Relaxed structures from a DFT study of an adlayer of MoCp on Mo/Si-terminated tetragonal MoSi2(110)

They can include metastable forms and reference structures, such as a clean host or a free molecule. Learned potentials proposed many of the starting structures, and made any amorphous part.

A slab (C5H5Mo29Si56), relaxed in rev-vdW-DF2 with the first 42 atoms held:
95
Lattice="12.0174 0 0 -6.0044 10.4182 0 0 0 27.5" pbc="T T F"
Si 10.746 0.245 6
Mo 8.155 0.744 6
Si 5.564 1.243 6
Si 3.021 1.733 6
Mo 0.43 2.232 6
Si 9.857 2.732 6
Si 7.314 3.222 6
Mo 4.723 3.721 6
Si 2.132 4.22 6
Si -0.411 4.71 6
Mo -3.002 5.209 6
Si 6.424 5.708 6
Si 3.881 6.198 6
Mo 1.29 6.697 6
Si -1.301 7.197 6
Si -3.844 7.686 6
Mo 5.583 8.186 6
Si 2.992 8.685 6
Si 0.449 9.175 6
Mo -2.142 9.674 6
Si -4.733 10.173 6
Mo 0 0 8.273
Si 9.426 0.499 8.273
Si 6.884 0.989 8.273
Mo 4.293 1.488 8.273
Si 1.702 1.988 8.273
Si -0.841 2.477 8.273
Mo 8.585 2.977 8.273
Si 5.994 3.476 8.273
Si 3.451 3.966 8.273
Mo 0.86 4.465 8.273
Si -1.731 4.964 8.273
Si 7.744 5.454 8.273
Mo 5.153 5.953 8.273
Si 2.562 6.452 8.273
Si 0.019 6.942 8.273
Mo -2.572 7.441 8.273
Si 6.854 7.941 8.273
Si 4.312 8.431 8.273
Mo 1.721 8.93 8.273
Si -0.871 9.429 8.273
Si -3.413 9.919 8.273
Mo 8.153 0.727 10.502
Mo 0.433 2.252 10.497
Mo 4.726 3.731 10.53
Mo 9.018 5.2 10.533
Mo 1.29 6.699 10.513
Mo -2.141 9.689 10.511
Si 10.742 0.257 10.553
Si 5.563 1.233 10.561
Si 3.019 1.743 10.557
Si 9.867 2.722 10.557
Si 7.315 3.195 10.559
Si 2.134 4.225 10.559
Si -0.419 4.719 10.578
Si 6.429 5.714 10.588
Si 3.889 6.2 10.586
Si -1.305 7.203 10.554
Si -3.857 7.69 10.602
Mo 5.58 8.178 10.553
Si 2.996 8.679 10.57
Si 0.438 9.171 10.569
Si -4.73 10.188 10.563
Mo -0.021 0.08 12.7
Mo 4.284 1.492 12.708
Mo 8.613 2.889 12.703
Mo 0.879 4.496 12.712
Mo -2.609 7.441 12.747
Mo 1.707 8.9 12.711
Si 9.399 0.426 12.81
Si 6.91 0.964 12.811
Si 1.675 2.007 12.798
Si -0.808 2.558 12.812
Si 5.959 3.402 12.823
Si 3.467 3.981 12.811
Si 7.728 5.197 12.783
Mo 5.202 5.93 12.819
Si 2.554 6.449 12.797
Si 0.001 6.952 12.814
Si -0.914 9.416 12.848
Si -1.759 4.984 12.921
Si 6.805 8.172 12.928
Si 4.31 8.46 12.861
Si -3.381 9.952 12.857
Mo 7.704 6.71 14.593
H 4.716 5.743 14.954
C 5.685 6.05 15.42
H 6.705 4.065 15.751
H 5.363 8.249 15.814
C 6.668 5.134 15.943
C 5.954 7.353 15.981
C 7.534 5.878 16.798
C 7.092 7.23 16.827
H 8.403 5.483 17.32
H -4.449 8.044 17.37

A slab (C5H5Mo29Si56), relaxed in rev-vdW-DF2 with the first 42 atoms held:
95
Lattice="12.0174 0 0 -6.0044 10.4182 0 0 0 27.5" pbc="T T F"
Si 10.746 0.245 6
Mo 8.155 0.744 6
Si 5.564 1.243 6
Si 3.021 1.733 6
Mo 0.43 2.232 6
Si 9.857 2.732 6
Si 7.314 3.222 6
Mo 4.723 3.721 6
Si 2.132 4.22 6
Si -0.411 4.71 6
Mo -3.002 5.209 6
Si 6.424 5.708 6
Si 3.881 6.198 6
Mo 1.29 6.697 6
Si -1.301 7.197 6
Si -3.844 7.686 6
Mo 5.583 8.186 6
Si 2.992 8.685 6
Si 0.449 9.175 6
Mo -2.142 9.674 6
Si -4.733 10.173 6
Mo 0 0 8.273
Si 9.426 0.499 8.273
Si 6.884 0.989 8.273
Mo 4.293 1.488 8.273
Si 1.702 1.988 8.273
Si -0.841 2.477 8.273
Mo 8.585 2.977 8.273
Si 5.994 3.476 8.273
Si 3.451 3.966 8.273
Mo 0.86 4.465 8.273
Si -1.731 4.964 8.273
Si 7.744 5.454 8.273
Mo 5.153 5.953 8.273
Si 2.562 6.452 8.273
Si 0.019 6.942 8.273
Mo -2.572 7.441 8.273
Si 6.854 7.941 8.273
Si 4.312 8.431 8.273
Mo 1.721 8.93 8.273
Si -0.871 9.429 8.273
Si -3.413 9.919 8.273
Mo 8.167 0.745 10.51
Mo 0.441 2.224 10.516
Mo 4.725 3.733 10.51
Mo 9.008 5.192 10.506
Si -3.862 7.677 10.529
Mo 5.577 8.18 10.513
Si 0.476 9.158 10.524
Mo -2.155 9.668 10.529
Si 10.761 0.24 10.565
Si 5.57 1.276 10.56
Si 3.023 1.734 10.584
Si 9.872 2.72 10.554
Si 7.316 3.223 10.564
Si 2.128 4.218 10.566
Si -0.412 4.706 10.568
Si 6.429 5.705 10.579
Si 3.872 6.202 10.575
Mo 1.282 6.704 10.554
Si -1.293 7.182 10.612
Si 2.996 8.689 10.585
Si -4.717 10.162 10.585
Si -0.703 9.7 12.589
Mo 4.3 1.529 12.746
Mo 8.621 2.971 12.698
Mo 0.86 4.453 12.723
Mo 5.149 5.958 12.719
Mo -5.981 10.384 12.72
Si 9.45 0.483 12.807
Si 1.689 1.952 12.844
Si -0.8 2.452 12.815
Si 5.986 3.498 12.817
Si 3.461 3.991 12.793
Si -1.736 4.942 12.797
Mo -2.581 7.388 12.757
Si 6.858 7.92 12.793
Si 4.332 8.421 12.818
Mo 1.704 8.987 12.754
Si 6.979 1.066 12.864
Si 7.783 5.42 12.851
Si 2.522 6.473 12.878
Si -3.309 9.885 13.008
Si 0.058 6.888 13.075
Mo -1.288 8.534 14.567
H -2.903 6.327 15.963
H -0.199 6.108 16.058
C -0.775 7.012 16.243
C -2.203 7.126 16.185
C -2.535 8.472 16.536
H -3.538 8.891 16.574
C -0.243 8.268 16.683
H 0.811 8.498 16.822
C -1.325 9.163 16.866
H -1.25 10.208 17.155

A slab (C5H5Mo29Si56), relaxed in rev-vdW-DF2 with the first 42 atoms held:
95
Lattice="12.0174 0 0 -6.0044 10.4182 0 0 0 27.5" pbc="T T F"
Si 10.746 0.245 6
Mo 8.155 0.744 6
Si 5.564 1.243 6
Si 3.021 1.733 6
Mo 0.43 2.232 6
Si 9.857 2.732 6
Si 7.314 3.222 6
Mo 4.723 3.721 6
Si 2.132 4.22 6
Si -0.411 4.71 6
Mo -3.002 5.209 6
Si 6.424 5.708 6
Si 3.881 6.198 6
Mo 1.29 6.697 6
Si -1.301 7.197 6
Si -3.844 7.686 6
Mo 5.583 8.186 6
Si 2.992 8.685 6
Si 0.449 9.175 6
Mo -2.142 9.674 6
Si -4.733 10.173 6
Mo 0 0 8.273
Si 9.426 0.499 8.273
Si 6.884 0.989 8.273
Mo 4.293 1.488 8.273
Si 1.702 1.988 8.273
Si -0.841 2.477 8.273
Mo 8.585 2.977 8.273
Si 5.994 3.476 8.273
Si 3.451 3.966 8.273
Mo 0.86 4.465 8.273
Si -1.731 4.964 8.273
Si 7.744 5.454 8.273
Mo 5.153 5.953 8.273
Si 2.562 6.452 8.273
Si 0.019 6.942 8.273
Mo -2.572 7.441 8.273
Si 6.854 7.941 8.273
Si 4.312 8.431 8.273
Mo 1.721 8.93 8.273
Si -0.871 9.429 8.273
Si -3.413 9.919 8.273
Si 10.773 0.228 10.524
Mo 8.142 0.738 10.529
Mo 0.442 2.234 10.51
Mo 4.734 3.712 10.515
Mo -2.999 5.221 10.51
Mo 1.283 6.68 10.506
Si 0.431 9.165 10.529
Mo -2.148 9.668 10.513
Si 5.58 1.233 10.585
Si 3.036 1.728 10.565
Si 9.863 2.764 10.56
Si 7.316 3.223 10.583
Si 2.147 4.209 10.553
Si -0.409 4.711 10.564
Si 6.42 5.707 10.566
Si 3.881 6.194 10.568
Si -1.296 7.193 10.579
Si -3.853 7.69 10.575
Mo 5.575 8.193 10.555
Si 3 8.67 10.612
Si -4.729 10.178 10.585
Si 9.593 0.77 12.589
Mo 4.316 1.454 12.72
Mo 8.592 3.017 12.746
Mo 0.896 4.459 12.698
Mo 5.152 5.941 12.724
Mo -2.576 7.446 12.719
Mo -0.017 0.058 12.754
Si 1.725 1.972 12.807
Si 5.982 3.441 12.844
Si 3.493 3.94 12.814
Si -1.739 4.986 12.817
Si 7.753 5.479 12.794
Si 2.557 6.43 12.797
Mo 1.712 8.877 12.757
Si -0.867 9.409 12.793
Si -3.393 9.909 12.818
Si -0.746 2.554 12.864
Si 0.058 6.909 12.852
Si 6.815 7.962 12.879
Si 6.988 0.956 13.007
Si 4.352 8.377 13.075
Mo 3.007 10.02 14.567
H 1.556 7.687 15.944
H 4.267 7.701 16.089
C 2.181 8.543 16.177
C 3.613 8.553 16.258
C 1.727 9.855 16.517
H 0.691 10.184 16.534
C 4.027 9.855 16.697
C 8.87 0.233 16.858
H 5.053 10.177 16.853
H 8.847 1.282 17.143

A slab (C5H5Mo29Si56), relaxed in rev-vdW-DF2 with the first 42 atoms held:
95
Lattice="12.0174 0 0 -6.0044 10.4182 0 0 0 27.5" pbc="T T F"
Si 10.746 0.245 6
Mo 8.155 0.744 6
Si 5.564 1.243 6
Si 3.021 1.733 6
Mo 0.43 2.232 6
Si 9.857 2.732 6
Si 7.314 3.222 6
Mo 4.723 3.721 6
Si 2.132 4.22 6
Si -0.411 4.71 6
Mo -3.002 5.209 6
Si 6.424 5.708 6
Si 3.881 6.198 6
Mo 1.29 6.697 6
Si -1.301 7.197 6
Si -3.844 7.686 6
Mo 5.583 8.186 6
Si 2.992 8.685 6
Si 0.449 9.175 6
Mo -2.142 9.674 6
Si -4.733 10.173 6
Mo 0 0 8.273
Si 9.426 0.499 8.273
Si 6.884 0.989 8.273
Mo 4.293 1.488 8.273
Si 1.702 1.988 8.273
Si -0.841 2.477 8.273
Mo 8.585 2.977 8.273
Si 5.994 3.476 8.273
Si 3.451 3.966 8.273
Mo 0.86 4.465 8.273
Si -1.731 4.964 8.273
Si 7.744 5.454 8.273
Mo 5.153 5.953 8.273
Si 2.562 6.452 8.273
Si 0.019 6.942 8.273
Mo -2.572 7.441 8.273
Si 6.854 7.941 8.273
Si 4.312 8.431 8.273
Mo 1.721 8.93 8.273
Si -0.871 9.429 8.273
Si -3.413 9.919 8.273
Mo 8.153 0.752 10.508
Mo 0.43 2.211 10.505
Mo 4.728 3.72 10.511
Si 2.144 4.205 10.527
Mo 1.299 6.686 10.527
Si -1.337 7.192 10.52
Mo 5.573 8.18 10.521
Mo -2.15 9.682 10.509
Si 10.737 0.233 10.555
Si 5.563 1.257 10.565
Si 3.01 1.735 10.571
Si 9.863 2.731 10.568
Si 7.32 3.225 10.574
Si -0.423 4.698 10.616
Mo -2.996 5.215 10.56
Si 6.424 5.708 10.584
Si 3.868 6.196 10.585
Si -3.851 7.691 10.587
Si 2.986 8.682 10.58
Si 0.451 9.207 10.556
Si -4.738 10.163 10.561
Si -0.046 7.244 12.579
Mo 4.282 1.517 12.712
Mo 8.598 2.969 12.722
Mo 5.125 5.946 12.726
Mo 1.714 8.961 12.74
Mo 5.993 10.39 12.709
Si 9.412 0.503 12.795
Si 6.903 1.01 12.816
Si 1.658 1.959 12.838
Si -0.826 2.44 12.803
Si 5.974 3.481 12.822
Si 3.443 3.979 12.784
Mo 0.854 4.409 12.762
Mo -2.54 7.489 12.754
Si 6.822 7.933 12.82
Si 4.294 8.39 12.838
Si -3.422 9.93 12.812
Si 7.768 5.455 12.888
Si -0.933 9.53 12.853
Si 2.456 6.466 13.009
Si -1.79 4.937 13.085
Mo 0.085 5.965 14.568
H 0.976 3.375 15.955
H -1.678 3.941 16.014
C 0.531 4.341 16.174
C -0.87 4.639 16.221
C 1.23 5.535 16.544
H 2.31 5.649 16.599
C -1.027 5.991 16.671
H -1.973 6.511 16.802
C 0.263 6.538 16.872
H 0.486 7.56 17.17

A slab (C10H10Mo30Si56), relaxed in rev-vdW-DF2 with the first 42 atoms held:
106
Lattice="12.0174 0 0 -6.0044 10.4182 0 0 0 27.5" pbc="T T F"
Si 10.746 0.245 6
Mo 8.155 0.744 6
Si 5.564 1.243 6
Si 3.021 1.733 6
Mo 0.43 2.232 6
Si 9.857 2.732 6
Si 7.314 3.222 6
Mo 4.723 3.721 6
Si 2.132 4.22 6
Si -0.411 4.71 6
Mo -3.002 5.209 6
Si 6.424 5.708 6
Si 3.881 6.198 6
Mo 1.29 6.697 6
Si -1.301 7.197 6
Si -3.844 7.686 6
Mo 5.583 8.186 6
Si 2.992 8.685 6
Si 0.449 9.175 6
Mo -2.142 9.674 6
Si -4.733 10.173 6
Mo 0 0 8.273
Si 9.426 0.499 8.273
Si 6.884 0.989 8.273
Mo 4.293 1.488 8.273
Si 1.702 1.988 8.273
Si -0.841 2.477 8.273
Mo 8.585 2.977 8.273
Si 5.994 3.476 8.273
Si 3.451 3.966 8.273
Mo 0.86 4.465 8.273
Si -1.731 4.964 8.273
Si 7.744 5.454 8.273
Mo 5.153 5.953 8.273
Si 2.562 6.452 8.273
Si 0.019 6.942 8.273
Mo -2.572 7.441 8.273
Si 6.854 7.941 8.273
Si 4.312 8.431 8.273
Mo 1.721 8.93 8.273
Si -0.871 9.429 8.273
Si -3.413 9.919 8.273
Si 10.737 0.253 10.548
Mo 8.155 0.732 10.505
Mo 0.437 2.244 10.493
Mo 4.727 3.735 10.534
Si 2.15 4.217 10.544
Si -0.406 4.708 10.534
Mo 1.281 6.7 10.51
Mo 5.579 8.168 10.544
Mo -2.145 9.667 10.517
Si 5.567 1.232 10.563
Si 3.02 1.733 10.563
Si 9.859 2.724 10.564
Si 7.315 3.198 10.577
Mo 9.012 5.21 10.569
Si 6.421 5.716 10.574
Si 3.879 6.201 10.581
Si -1.317 7.205 10.588
Si -3.85 7.688 10.625
Si 2.987 8.682 10.557
Si 0.437 9.176 10.567
Si -4.728 10.185 10.551
Mo -0.011 0.063 12.679
Mo 4.293 1.461 12.701
Mo 0.889 4.466 12.669
Mo 1.715 8.925 12.708
Si 9.408 0.49 12.825
Si 6.92 0.979 12.822
Si 1.683 2 12.825
Si -0.813 2.498 12.775
Mo 8.598 2.969 12.779
Si 5.945 3.39 12.845
Si 3.471 3.926 12.824
Si -1.6 5.002 12.8
Si 7.638 5.246 12.818
Mo 5.165 5.939 12.835
Si 2.523 6.453 12.78
Si 0.034 6.962 12.815
Si 4.308 8.491 12.794
Si -0.921 9.394 12.836
Si -3.393 9.95 12.833
Mo -2.651 7.418 12.852
Si 6.838 8.158 12.88
Mo 9.129 4.955 14.837
H 4.248 5.841 14.766
Mo 7.276 6.684 14.78
H 0.209 4.186 15.115
C 5.136 6.175 15.365
H 4.851 8.407 15.531
C -0.677 4.428 15.711
H -0.521 6.652 15.947
C 5.337 7.503 15.887
H 5.978 4.193 16.027
H 10.429 2.409 16.054
C 5.957 5.275 16.138
C -1.603 3.481 16.224
C -1.041 5.725 16.177
C 6.325 7.427 16.89
C 9.476 4.201 17.024
C -2.171 5.584 17.021
C 6.689 6.055 17.063
H 6.736 8.27 17.442
H 8.644 3.755 17.566
H -2.644 6.393 17.566
H 7.373 5.675 17.812

A slab (C10H10Mo30Si56), relaxed in rev-vdW-DF2 with the first 42 atoms held:
106
Lattice="12.0174 0 0 -6.0044 10.4182 0 0 0 27.5" pbc="T T F"
Si 10.746 0.245 6
Mo 8.155 0.744 6
Si 5.564 1.243 6
Si 3.021 1.733 6
Mo 0.43 2.232 6
Si 9.857 2.732 6
Si 7.314 3.222 6
Mo 4.723 3.721 6
Si 2.132 4.22 6
Si -0.411 4.71 6
Mo -3.002 5.209 6
Si 6.424 5.708 6
Si 3.881 6.198 6
Mo 1.29 6.697 6
Si -1.301 7.197 6
Si -3.844 7.686 6
Mo 5.583 8.186 6
Si 2.992 8.685 6
Si 0.449 9.175 6
Mo -2.142 9.674 6
Si -4.733 10.173 6
Mo 0 0 8.273
Si 9.426 0.499 8.273
Si 6.884 0.989 8.273
Mo 4.293 1.488 8.273
Si 1.702 1.988 8.273
Si -0.841 2.477 8.273
Mo 8.585 2.977 8.273
Si 5.994 3.476 8.273
Si 3.451 3.966 8.273
Mo 0.86 4.465 8.273
Si -1.731 4.964 8.273
Si 7.744 5.454 8.273
Mo 5.153 5.953 8.273
Si 2.562 6.452 8.273
Si 0.019 6.942 8.273
Mo -2.572 7.441 8.273
Si 6.854 7.941 8.273
Si 4.312 8.431 8.273
Mo 1.721 8.93 8.273
Si -0.871 9.429 8.273
Si -3.413 9.919 8.273
Si 10.747 0.249 10.542
Mo 8.156 0.736 10.475
Si 3.014 1.742 10.545
Mo 0.436 2.264 10.503
Si 9.863 2.71 10.539
Si 7.296 3.197 10.538
Mo 4.719 3.737 10.521
Mo 1.282 6.693 10.549
Si 3.011 8.692 10.547
Mo -2.142 9.682 10.514
Si 5.564 1.238 10.553
Si 2.128 4.23 10.574
Si -0.423 4.722 10.61
Mo 9.013 5.203 10.55
Si 6.433 5.712 10.604
Si 3.885 6.205 10.583
Si -1.305 7.199 10.598
Si -3.838 7.687 10.595
Mo 5.597 8.171 10.551
Si 0.44 9.184 10.561
Si -4.719 10.184 10.559
Mo 0.005 0.07 12.676
Mo 4.266 1.491 12.688
Mo 8.557 2.853 12.658
Mo 1.768 8.976 12.675
Si 9.45 0.487 12.792
Si 6.873 0.946 12.788
Si 1.694 2.005 12.778
Si -0.833 2.446 12.804
Si 5.951 3.399 12.815
Si 3.459 3.954 12.788
Mo 0.841 4.476 12.811
Si 7.706 5.184 12.847
Mo 5.174 5.928 12.813
Si 2.579 6.478 12.809
Mo -2.585 7.405 12.85
Si 4.318 8.475 12.837
Si -1.819 4.724 12.884
Si 0.162 7.145 12.933
Si -0.898 9.47 12.878
Si -3.39 9.934 12.862
Si 6.784 8.171 12.972
Mo -1.162 6.164 14.652
Mo 7.666 6.717 14.651
H 1.298 4.151 14.868
H 4.621 5.807 14.871
C 0.541 4.819 15.359
C 5.585 6.098 15.367
H 6.54 4.089 15.74
H 1.682 6.745 15.651
H -1.111 3.358 15.837
H 5.291 8.302 15.757
C 6.518 5.158 15.937
C 0.821 6.129 15.896
C -0.668 4.34 15.985
C 5.848 7.389 15.954
C -0.204 6.444 16.826
C -1.111 5.352 16.886
C 7.335 5.874 16.856
C 6.929 7.236 16.864
H -0.296 7.379 17.375
H -4.63 8.035 17.444
H -1.981 5.291 17.529
H 8.121 5.441 17.464

A slab (C10H10Mo30Si56), relaxed in rev-vdW-DF2 with the first 42 atoms held:
106
Lattice="12.0174 0 0 -6.0044 10.4182 0 0 0 27.5" pbc="T T F"
Si 10.746 0.245 6
Mo 8.155 0.744 6
Si 5.564 1.243 6
Si 3.021 1.733 6
Mo 0.43 2.232 6
Si 9.857 2.732 6
Si 7.314 3.222 6
Mo 4.723 3.721 6
Si 2.132 4.22 6
Si -0.411 4.71 6
Mo -3.002 5.209 6
Si 6.424 5.708 6
Si 3.881 6.198 6
Mo 1.29 6.697 6
Si -1.301 7.197 6
Si -3.844 7.686 6
Mo 5.583 8.186 6
Si 2.992 8.685 6
Si 0.449 9.175 6
Mo -2.142 9.674 6
Si -4.733 10.173 6
Mo 0 0 8.273
Si 9.426 0.499 8.273
Si 6.884 0.989 8.273
Mo 4.293 1.488 8.273
Si 1.702 1.988 8.273
Si -0.841 2.477 8.273
Mo 8.585 2.977 8.273
Si 5.994 3.476 8.273
Si 3.451 3.966 8.273
Mo 0.86 4.465 8.273
Si -1.731 4.964 8.273
Si 7.744 5.454 8.273
Mo 5.153 5.953 8.273
Si 2.562 6.452 8.273
Si 0.019 6.942 8.273
Mo -2.572 7.441 8.273
Si 6.854 7.941 8.273
Si 4.312 8.431 8.273
Mo 1.721 8.93 8.273
Si -0.871 9.429 8.273
Si -3.413 9.919 8.273
Si 10.746 0.249 10.541
Mo 8.156 0.736 10.475
Si 3.014 1.742 10.545
Mo 0.436 2.264 10.502
Si 9.862 2.71 10.538
Si 7.295 3.199 10.539
Mo 4.719 3.738 10.522
Mo 5.597 8.172 10.549
Si 3.01 8.692 10.547
Mo -2.142 9.682 10.514
Si 5.564 1.238 10.553
Si 2.129 4.23 10.574
Si -0.422 4.722 10.607
Mo 9.012 5.203 10.55
Si 6.434 5.712 10.607
Si 3.885 6.205 10.584
Mo 1.281 6.693 10.551
Si -1.304 7.199 10.599
Si -3.838 7.687 10.595
Si 0.44 9.184 10.562
Si -4.718 10.185 10.558
Mo 0.005 0.07 12.675
Mo 4.266 1.492 12.688
Mo 8.556 2.853 12.658
Mo 1.767 8.976 12.676
Si 9.449 0.487 12.792
Si 6.872 0.946 12.788
Si 1.694 2.004 12.777
Si -0.832 2.445 12.801
Si 5.952 3.402 12.819
Si 3.46 3.955 12.788
Mo 0.841 4.475 12.81
Mo 5.174 5.931 12.813
Si 2.577 6.479 12.812
Si 4.316 8.476 12.834
Si -1.816 4.721 12.871
Si 7.71 5.186 12.862
Si 0.161 7.146 12.948
Mo -2.583 7.405 12.851
Si -0.897 9.47 12.876
Si -3.389 9.933 12.864
Si 6.783 8.171 12.957
Mo -1.171 6.144 14.653
Mo 7.663 6.74 14.652
H 1.311 4.151 14.858
H 4.625 5.819 14.881
C 0.537 4.801 15.35
C 5.582 6.127 15.376
H 1.652 6.735 15.693
H 5.273 8.336 15.719
H -1.1 3.31 15.782
H 6.55 4.132 15.793
C 0.795 6.103 15.916
C 5.835 7.431 15.936
C -0.671 4.294 15.955
C 6.52 5.205 15.967
C -0.243 6.385 16.844
C 6.916 7.306 16.85
C -1.135 5.279 16.872
C 7.332 5.947 16.872
H -0.351 7.306 17.413
H -4.649 8.12 17.412
H -2.011 5.191 17.503
H 8.12 5.536 17.493

A slab (C15H15Mo31Si56), relaxed in rev-vdW-DF2 with the first 42 atoms held:
117
Lattice="12.0174 0 0 -6.0044 10.4182 0 0 0 27.5" pbc="T T F"
Si 10.746 0.245 6
Mo 8.155 0.744 6
Si 5.564 1.243 6
Si 3.021 1.733 6
Mo 0.43 2.232 6
Si 9.857 2.732 6
Si 7.314 3.222 6
Mo 4.723 3.721 6
Si 2.132 4.22 6
Si -0.411 4.71 6
Mo -3.002 5.209 6
Si 6.424 5.708 6
Si 3.881 6.198 6
Mo 1.29 6.697 6
Si -1.301 7.197 6
Si -3.844 7.686 6
Mo 5.583 8.186 6
Si 2.992 8.685 6
Si 0.449 9.175 6
Mo -2.142 9.674 6
Si -4.733 10.173 6
Mo 0 0 8.273
Si 9.426 0.499 8.273
Si 6.884 0.989 8.273
Mo 4.293 1.488 8.273
Si 1.702 1.988 8.273
Si -0.841 2.477 8.273
Mo 8.585 2.977 8.273
Si 5.994 3.476 8.273
Si 3.451 3.966 8.273
Mo 0.86 4.465 8.273
Si -1.731 4.964 8.273
Si 7.744 5.454 8.273
Mo 5.153 5.953 8.273
Si 2.562 6.452 8.273
Si 0.019 6.942 8.273
Mo -2.572 7.441 8.273
Si 6.854 7.941 8.273
Si 4.312 8.431 8.273
Mo 1.721 8.93 8.273
Si -0.871 9.429 8.273
Si -3.413 9.919 8.273
Si 10.741 0.245 10.545
Mo 8.154 0.734 10.485
Mo 0.436 2.259 10.508
Si 9.861 2.71 10.546
Si 7.299 3.201 10.544
Mo 4.724 3.741 10.516
Mo 9.015 5.206 10.549
Mo 1.291 6.684 10.536
Mo 5.58 8.17 10.54
Si 3.006 8.685 10.549
Mo -2.146 9.665 10.544
Si 5.564 1.239 10.557
Si 3.019 1.74 10.551
Si 2.131 4.227 10.572
Si -0.422 4.719 10.606
Si 6.434 5.713 10.601
Si 3.884 6.202 10.581
Si -1.279 7.197 10.569
Si -3.863 7.697 10.57
Si 0.441 9.175 10.56
Si -4.725 10.175 10.559
Mo 0.006 0.051 12.674
Mo 4.277 1.512 12.688
Mo 8.563 2.874 12.671
Mo 1.748 8.956 12.674
Si 9.44 0.485 12.803
Si 6.888 0.96 12.792
Si 1.691 1.995 12.78
Si -0.834 2.45 12.793
Si 5.965 3.419 12.795
Si 3.458 3.954 12.782
Mo 0.845 4.47 12.803
Si 7.729 5.234 12.85
Mo 5.174 5.929 12.808
Si 2.573 6.473 12.804
Mo -2.577 7.413 12.791
Si 4.316 8.467 12.837
Si -1.813 4.769 12.892
Si 0.13 7.112 12.931
Si -0.838 9.492 12.914
Si -3.425 9.977 12.904
Si 6.802 8.137 12.973
Mo 7.688 6.723 14.748
H 1.291 4.097 14.807
H 4.632 5.747 14.823
Mo -1.165 6.17 14.758
Mo -2.323 8.769 14.933
C 0.522 4.724 15.339
C 5.591 6.005 15.351
H 6.559 3.988 15.607
H 5.468 0.817 15.658
H 2.799 1.254 15.682
H -1.137 3.241 15.687
H 1.671 6.614 15.78
C -0.677 4.195 15.933
C 6.505 5.036 15.891
H 5.266 8.174 15.874
C 0.807 5.985 15.979
C 5.827 7.255 16.03
C 4.717 0.18 16.121
C 3.314 0.41 16.134
C -1.03 9.396 16.834
C -1.112 5.119 16.918
C 7.288 5.684 16.879
C -3.305 9.77 16.858
C -0.204 6.208 16.955
C 6.87 7.038 16.975
H -0.042 8.982 17.008
H -4.37 9.694 17.054
C -2.278 8.884 17.299
H 8.062 5.214 17.475
H -1.984 5.002 17.553
H -0.257 7.046 17.64
H 7.26 7.766 17.677
H -2.418 7.987 17.896

A slab (C15H15Mo31Si56), relaxed in rev-vdW-DF2 with the first 42 atoms held:
117
Lattice="12.0174 0 0 -6.0044 10.4182 0 0 0 27.5" pbc="T T F"
Si 10.746 0.245 6
Mo 8.155 0.744 6
Si 5.564 1.243 6
Si 3.021 1.733 6
Mo 0.43 2.232 6
Si 9.857 2.732 6
Si 7.314 3.222 6
Mo 4.723 3.721 6
Si 2.132 4.22 6
Si -0.411 4.71 6
Mo -3.002 5.209 6
Si 6.424 5.708 6
Si 3.881 6.198 6
Mo 1.29 6.697 6
Si -1.301 7.197 6
Si -3.844 7.686 6
Mo 5.583 8.186 6
Si 2.992 8.685 6
Si 0.449 9.175 6
Mo -2.142 9.674 6
Si -4.733 10.173 6
Mo 0 0 8.273
Si 9.426 0.499 8.273
Si 6.884 0.989 8.273
Mo 4.293 1.488 8.273
Si 1.702 1.988 8.273
Si -0.841 2.477 8.273
Mo 8.585 2.977 8.273
Si 5.994 3.476 8.273
Si 3.451 3.966 8.273
Mo 0.86 4.465 8.273
Si -1.731 4.964 8.273
Si 7.744 5.454 8.273
Mo 5.153 5.953 8.273
Si 2.562 6.452 8.273
Si 0.019 6.942 8.273
Mo -2.572 7.441 8.273
Si 6.854 7.941 8.273
Si 4.312 8.431 8.273
Mo 1.721 8.93 8.273
Si -0.871 9.429 8.273
Si -3.413 9.919 8.273
Si 10.741 0.245 10.544
Mo 8.154 0.735 10.485
Mo 0.437 2.259 10.507
Si 9.86 2.71 10.544
Si 7.299 3.203 10.546
Mo 4.725 3.741 10.518
Mo 9.014 5.206 10.55
Mo 1.29 6.684 10.537
Mo 5.58 8.17 10.538
Si 3.005 8.685 10.548
Mo -2.145 9.665 10.544
Si 5.564 1.24 10.558
Si 3.02 1.741 10.552
Si 2.132 4.227 10.572
Si -0.419 4.72 10.601
Si 6.436 5.712 10.607
Si 3.884 6.202 10.582
Si -1.278 7.198 10.572
Si -3.862 7.696 10.567
Si 0.44 9.173 10.56
Si -4.723 10.177 10.557
Mo 0.006 0.051 12.673
Mo 4.277 1.512 12.69
Mo 8.565 2.874 12.671
Mo 1.747 8.956 12.673
Si 9.44 0.483 12.804
Si 6.889 0.962 12.791
Si 1.691 1.994 12.78
Si -0.832 2.447 12.786
Si 5.966 3.423 12.804
Si 3.459 3.955 12.783
Mo 0.844 4.468 12.802
Mo 5.174 5.933 12.81
Si 2.569 6.473 12.807
Mo -2.58 7.414 12.792
Si 4.312 8.467 12.831
Si -1.804 4.763 12.864
Si 7.739 5.235 12.882
Si 6.8 8.134 12.937
Si -0.834 9.495 12.906
Si -3.423 9.974 12.908
Si 0.13 7.114 12.962
H 1.296 4.111 14.811
H 4.636 5.735 14.824
Mo -1.196 6.139 14.755
Mo 7.671 6.771 14.751
Mo -2.295 8.77 14.931
C 0.498 4.701 15.343
C 5.579 6.043 15.354
H 3.013 1.323 15.646
H -1.137 3.175 15.602
H 5.643 0.694 15.672
H 6.59 4.061 15.709
H 5.198 8.224 15.778
C -0.703 4.131 15.888
C 6.509 5.12 15.946
H 1.595 6.6 15.868
C 0.737 5.95 16.024
C 5.775 7.326 15.983
C 4.841 0.116 16.126
C 3.458 0.445 16.11
C -3.248 9.854 16.826
C -1.19 5.016 16.882
C 7.259 5.831 16.92
C 6.807 7.176 16.95
C -1.004 9.326 16.856
C -0.307 6.124 16.977
H -4.32 9.851 16.997
H -0.05 8.848 17.056
C -2.294 8.904 17.296
H -2.079 4.857 17.482
H 8.034 5.412 17.553
H 7.169 7.947 17.621
H -0.401 6.938 17.686
H -2.509 8.024 17.896
